Relaxed surfaces of Mn2RuFeO6 (R3)

Miller indices refer to the conventional cell with roughly a = 5.2 Å, c = 14.1 Å. A slab's termination, or an adsorbate's site, needn't be the most stable one. Unless it was free, the lattice is the bulk crystal's, which may come from another functional.

A (0001) slab (3 Fe, 6 Mn, 18 O and 3 Ru atoms, net moment 6 μB), relaxed in r2SCAN+U with the first 10 atoms held:
30
Lattice="5.1457 0 0 -2.5729 4.4563 0 0 0 27.7379" pbc="T T F"
Mn 0 2.971 11.888
O 1.589 0.102 12.712
O 4.263 1.325 12.712
O 1.867 3.03 12.712
Ru 2.573 1.485 13.662
Fe 0 0 14.116
O 3.376 0.165 14.954
O 1.028 1.45 14.954
O 3.315 2.841 14.954
Mn 0 2.971 15.85
Mn 0 0 7.649
O -0.943 1.636 8.015
O 1.627 2.821 8.015
O -0.684 4.455 8.015
Ru 0 2.971 9.033
Fe 2.573 1.485 9.246
O 0.823 1.625 10.25
O -1.577 2.931 10.25
O 0.754 4.356 10.25
Mn 0 0 11.188
Mn 2.573 1.485 16.559
O -0.726 1.517 17.416
O 1.622 3.068 17.416
O -0.895 4.327 17.416
Ru 0 0 18.439
Fe 0 2.971 18.746
O 0.71 1.399 19.642
O -1.716 3.142 19.642
O 1.006 4.372 19.642
Mn 2.573 1.485 20.085

A (10-17) slab (6 Fe, 12 Mn, 36 O and 6 Ru atoms, net moment 12 μB), relaxed in r2SCAN+U with the first 24 atoms held:
60
Lattice="5.1457 0 0 -2.5729 11.402 0 0 0 26.1595" pbc="T T F"
O 1.69 0.627 11.134
Mn 0 10.189 11.21
Mn 2.573 8.541 11.254
O 3.376 6.668 11.394
O 4.161 1.742 11.636
Ru 2.573 4.934 12.03
O 0.742 8.292 12.125
Fe 0 6.475 12.226
O 1.867 3.136 12.263
O -1.545 9.56 12.695
Mn 0 2.851 13.039
O -0.882 4.691 12.962
Mn 2.573 1.203 13.083
O 0.803 10.732 13.222
O 1.589 5.806 13.464
Ru 0 8.998 13.859
O 0.742 0.954 13.953
O -0.706 7.2 14.091
Fe 2.573 10.539 14.055
O 3.601 2.222 14.524
O 1.69 8.755 14.791
Mn 0 5.267 14.911
Mn 2.573 6.915 14.867
O 0.803 3.394 15.051
O -1.522 8.53 7.31
O 0.792 9.777 7.734
Mn 2.579 0.123 8.021
Ru -0.09 8.108 8.406
O 0.704 0.032 8.467
Fe 2.538 9.615 8.522
O -0.59 6.255 8.635
O 3.551 1.425 9.063
O 1.708 7.877 9.292
Mn -0.003 4.437 9.528
Mn 2.696 6.164 9.451
O 0.797 2.638 9.596
O -0.94 9.005 9.821
Ru -0.014 0.892 10.132
O 3.251 4.239 10.211
Fe 2.547 2.394 10.424
O 1.856 10.466 10.398
O 1.042 5.502 10.871
O -1.008 9.88 15.271
Ru 0.014 1.678 15.669
O 3.355 5.012 15.807
O 1.898 11.261 15.977
Fe 2.585 3.16 16.072
O 1.013 6.384 16.287
O 1.664 1.338 16.589
Mn 2.411 9.319 16.697
Mn -0.006 10.975 16.657
O 3.395 7.598 16.902
O 4.232 2.537 17.12
Ru 2.553 5.878 17.531
O 0.602 9.268 17.553
O 1.848 4.073 17.749
Fe 0.068 7.434 17.681
Mn -0.063 4.007 18.094
O -0.954 5.691 18.467
O 1.544 6.746 18.805

A (10-14) slab (4 Fe, 8 Mn, 24 O and 4 Ru atoms, net moment 8 μB), relaxed in r2SCAN+U with the first 18 atoms held:
40
Lattice="5.1457 0 0 0 7.5624 0 0 0 25.2855" pbc="T T F"
O 0.803 3.148 10.761
O 4.44 7.073 10.751
Ru 0 1.312 10.96
Mn 0 4.999 11.079
Mn 2.573 6.609 11.435
Fe 2.573 2.759 11.522
O 1.69 0.85 11.805
O 3.315 4.547 11.863
O 4.161 1.811 12.562
O 1.028 5.64 12.723
O 1.867 3.012 13.508
O 3.376 6.649 13.518
Ru 2.573 4.813 13.716
Mn 2.573 0.938 13.836
Mn 0 2.548 14.191
Fe 0 6.261 14.279
O 0.742 0.486 14.62
O 4.263 4.352 14.562
O 0.997 6.067 7.265
O 1.94 3.515 8.009
O 3.281 7.215 8.04
Ru 2.427 5.379 8.221
Mn 2.528 1.463 8.41
Fe 5.033 6.789 8.695
Mn 0.081 3.172 8.759
O 0.642 1.065 9.006
O 4.238 4.905 8.988
O 1.579 5.858 9.816
O 3.612 2.154 9.964
O 1.569 5.288 15.311
O 3.626 1.648 15.439
O 4.456 6.485 16.28
O 0.855 2.6 16.418
Ru 0.015 0.762 16.538
Mn 5.025 4.389 16.54
Mn 2.583 6.033 16.93
Fe 2.702 2.31 17.037
O 1.594 0.143 17.317
O 3.222 4.119 17.344
O 4.09 1.263 17.967

A (01-12) slab (3 Fe, 6 Mn, 18 O and 3 Ru atoms, net moment 6 μB), relaxed in r2SCAN+U with the first 10 atoms held:
30
Lattice="5.1457 0 0 0 5.5418 0 0 0 24.3445" pbc="T T F"
O 3.315 1.218 10.972
O 4.263 4.055 11.05
Mn 0 2.044 11.342
Ru 2.573 4.943 11.424
O 1.028 0.472 12.146
O 1.589 3.399 12.082
Fe 0 4.529 12.921
Mn 2.573 1.852 12.98
O 3.376 5.325 13.23
O 4.44 2.58 13.373
O 0.851 3.478 7.199
O 1.663 0.783 7.284
Mn 2.502 4.468 7.635
Ru 0.166 1.829 7.742
O 4.153 0.242 8.247
O 3.632 2.892 8.306
Fe 2.687 1.356 9.109
Mn 5.114 4.281 9.205
O 0.855 2.135 9.484
O 1.852 4.962 9.625
O 0.753 4.406 14.686
O 1.717 1.747 14.758
Mn 2.623 5.165 15.147
Ru 0.01 2.598 15.228
O 4.259 1.01 15.958
O 3.666 3.634 16.056
Fe 2.473 2.037 16.574
Mn 0.168 4.985 16.693
O 0.88 3.071 16.942
O 1.858 0.306 17.005
